Relaxed surfaces of Zr2Ir5MnB2 (P4/mbm)

Miller indices refer to the conventional cell with roughly a = 9.4 Å, c = 3.3 Å. A slab's termination, or an adsorbate's site, needn't be the most stable one. Unless it was free, the lattice is the bulk crystal's, which may come from another functional.

A (100) slab (16 B, 40 Ir, 8 Mn and 16 Zr atoms), relaxed in r2SCAN with the first 40 atoms held:
80
Lattice="3.2342 0 0 0 18.4862 0 0 0 32.9797" pbc="T T F"
Zr 0 2.97 12.121
Zr 0 12.213 12.121
Ir 1.617 0.645 12.491
Ir 1.617 9.888 12.491
Ir 1.617 5.263 13.094
Ir 1.617 14.506 13.094
Zr 0 7.589 13.464
Zr 0 16.832 13.464
B 0 1.118 13.97
B 0 10.362 13.97
Ir 1.617 2.597 14.446
Ir 1.617 11.84 14.446
Mn 0 4.606 15.103
Ir 1.617 9.227 15.103
Mn 0 13.849 15.103
Ir 1.617 18.47 15.103
Ir 1.617 6.614 15.761
Ir 1.617 15.857 15.761
B 0 8.093 16.237
B 0 17.336 16.237
Zr 0 1.622 16.743
Zr 0 10.865 16.743
Ir 1.617 3.949 17.113
Ir 1.617 13.192 17.113
Ir 1.617 8.567 17.716
Ir 1.617 17.81 17.716
Zr 0 6.241 18.086
Zr 0 15.484 18.086
B 0 3.469 18.592
B 0 12.712 18.592
Ir 1.617 1.989 19.07
Ir 1.617 11.232 19.07
Ir 1.617 4.6 19.725
Mn 0 9.222 19.725
Ir 1.617 13.843 19.725
Mn 0 18.465 19.725
Ir 1.617 7.212 20.38
Ir 1.617 16.455 20.38
B 0 5.732 20.858
B 0 14.975 20.858
Zr 0 1.368 7.708
Zr 0 10.611 7.708
Ir 1.617 3.78 7.899
Ir 1.617 13.023 7.899
Ir 1.617 8.564 8.571
Ir 1.617 17.807 8.571
Zr 0 6.333 8.712
Zr 0 15.576 8.712
B 0 3.496 9.259
B 0 12.739 9.259
Ir 1.617 1.995 9.942
Ir 1.617 11.238 9.942
Ir 1.617 4.644 10.457
Mn 0 9.206 10.494
Ir 1.617 13.887 10.457
Mn 0 18.45 10.494
Ir 1.617 7.22 11.171
Ir 1.617 16.463 11.171
B 0 5.74 11.563
B 0 14.983 11.563
Zr 0 2.959 21.381
Zr 0 12.202 21.381
Ir 1.617 0.633 21.724
Ir 1.617 9.876 21.724
Ir 1.617 5.26 22.348
Ir 1.617 14.504 22.348
Zr 0 7.695 22.646
Zr 0 16.938 22.646
B 0 1.222 23.418
B 0 10.465 23.418
Ir 1.617 2.651 23.557
Ir 1.617 11.894 23.557
Ir 1.617 0.047 24.373
Ir 1.617 9.29 24.373
Mn 0 4.539 24.498
Mn 0 13.782 24.498
Ir 1.617 6.675 24.796
Ir 1.617 15.918 24.796
B 0 7.909 25.108
B 0 17.152 25.107

A (110) slab (8 B, 20 Ir, 4 Mn and 8 Zr atoms, net moment 0.3 μB), relaxed in r2SCAN:
40
Lattice="3.2342 0 0 0 13.0793 0 0 0 28.0642" pbc="T T F"
Mn 0 6.629 7.503
Zr 0 3.157 8.544
Ir 1.617 8.464 8.559
Ir 1.617 11.346 8.696
B 0 9.932 8.823
Ir 1.617 5.504 9.283
Ir 1.617 0.912 9.351
B 0 1.595 10.683
Ir 1.617 3.25 10.724
B 0 4.884 10.743
Zr 0 7.536 10.706
Ir 1.617 9.815 10.839
Zr 0 12.083 10.838
Ir 1.617 5.59 12.085
Ir 1.617 0.945 12.162
B 0 9.792 12.343
Zr 0 3.245 13.063
Ir 1.617 8.407 13.102
Ir 1.617 11.178 13.155
Mn 0 6.526 14.002
Mn 0 13.065 14.062
Ir 1.617 4.638 14.909
Ir 1.617 1.868 14.962
Zr 0 9.784 15.001
B 0 3.252 15.721
Ir 1.617 7.485 15.902
Ir 1.617 12.13 15.979
Ir 1.617 3.276 17.225
Zr 0 5.543 17.226
Ir 1.617 9.789 17.341
B 0 11.424 17.322
Zr 0 0.996 17.358
B 0 8.135 17.382
Ir 1.617 7.452 18.713
Ir 1.617 12.044 18.781
B 0 3.392 19.241
Ir 1.617 4.807 19.368
Ir 1.617 1.925 19.505
Zr 0 9.696 19.52
Mn 0 0.089 20.561

A (310) slab (16 B, 40 Ir, 8 Mn and 16 Zr atoms), relaxed in r2SCAN with the first 29 atoms held:
80
Lattice="3.2342 0 0 0 29.2394 0 0 0 26.2914" pbc="T T F"
Zr 0 17.108 11.063
B 0 26.276 11.195
Ir 1.617 14.62 11.259
Ir 1.617 1.245 11.674
Ir 1.617 22.154 11.709
Ir 1.617 10.222 11.911
Ir 1.617 24.841 11.911
Ir 1.617 19.198 12.149
Ir 1.617 27.529 12.114
Ir 1.617 5.824 12.563
B 0 23.407 12.628
Zr 0 3.336 12.76
Zr 0 8.147 12.948
B 0 10.937 13.344
Ir 1.617 12.492 13.358
Mn 0 14.606 13.372
Ir 1.617 16.72 13.387
B 0 18.275 13.401
Mn 0 29.226 13.372
Zr 0 21.066 13.797
Zr 0 25.877 13.985
B 0 5.806 14.117
Ir 1.617 23.389 14.181
Ir 1.617 1.684 14.631
Ir 1.617 10.014 14.596
Ir 1.617 4.371 14.833
Ir 1.617 18.991 14.833
Ir 1.617 7.058 15.035
Ir 1.617 27.967 15.071
Mn 0 26.25 7.387
Mn 0 11.67 7.536
Ir 1.617 24.107 7.706
B 0 0.495 7.829
B 0 22.604 7.759
Ir 1.617 28.418 7.808
Zr 0 3.865 8.086
Zr 0 8.106 8.198
Ir 1.617 5.953 8.442
B 0 17.595 8.638
Ir 1.617 21.631 8.689
Ir 1.617 1.624 8.83
Ir 1.617 13.295 8.883
Ir 1.617 16.08 8.981
Ir 1.617 10.341 9.18
Ir 1.617 18.741 9.189
B 0 14.615 9.529
Ir 1.617 26.282 9.627
Zr 0 23.779 9.879
Zr 0 28.663 10.12
B 0 2.222 10.356
B 0 9.503 10.449
Mn 0 20.451 10.43
Ir 1.617 3.738 10.477
Mn 0 5.861 10.488
Ir 1.617 7.958 10.516
Zr 0 12.314 10.858
Ir 1.617 14.609 15.498
B 0 2.911 15.609
Zr 0 12.252 15.671
Zr 0 16.915 15.817
Ir 1.617 21.252 16.23
Ir 1.617 25.472 16.249
Mn 0 23.36 16.274
Mn 0 8.754 16.36
B 0 19.652 16.413
B 0 27.103 16.416
Zr 0 0.549 16.8
Zr 0 5.404 17.021
Ir 1.617 2.886 17.068
Ir 1.617 10.649 17.426
B 0 14.762 17.429
Ir 1.617 18.774 17.524
Ir 1.617 7.312 17.771
Ir 1.617 13.274 17.825
Ir 1.617 16.094 17.8
Ir 1.617 27.667 17.792
B 0 11.735 18.088
Ir 1.617 23.281 18.31
Zr 0 21.126 18.541
Zr 0 25.476 18.603
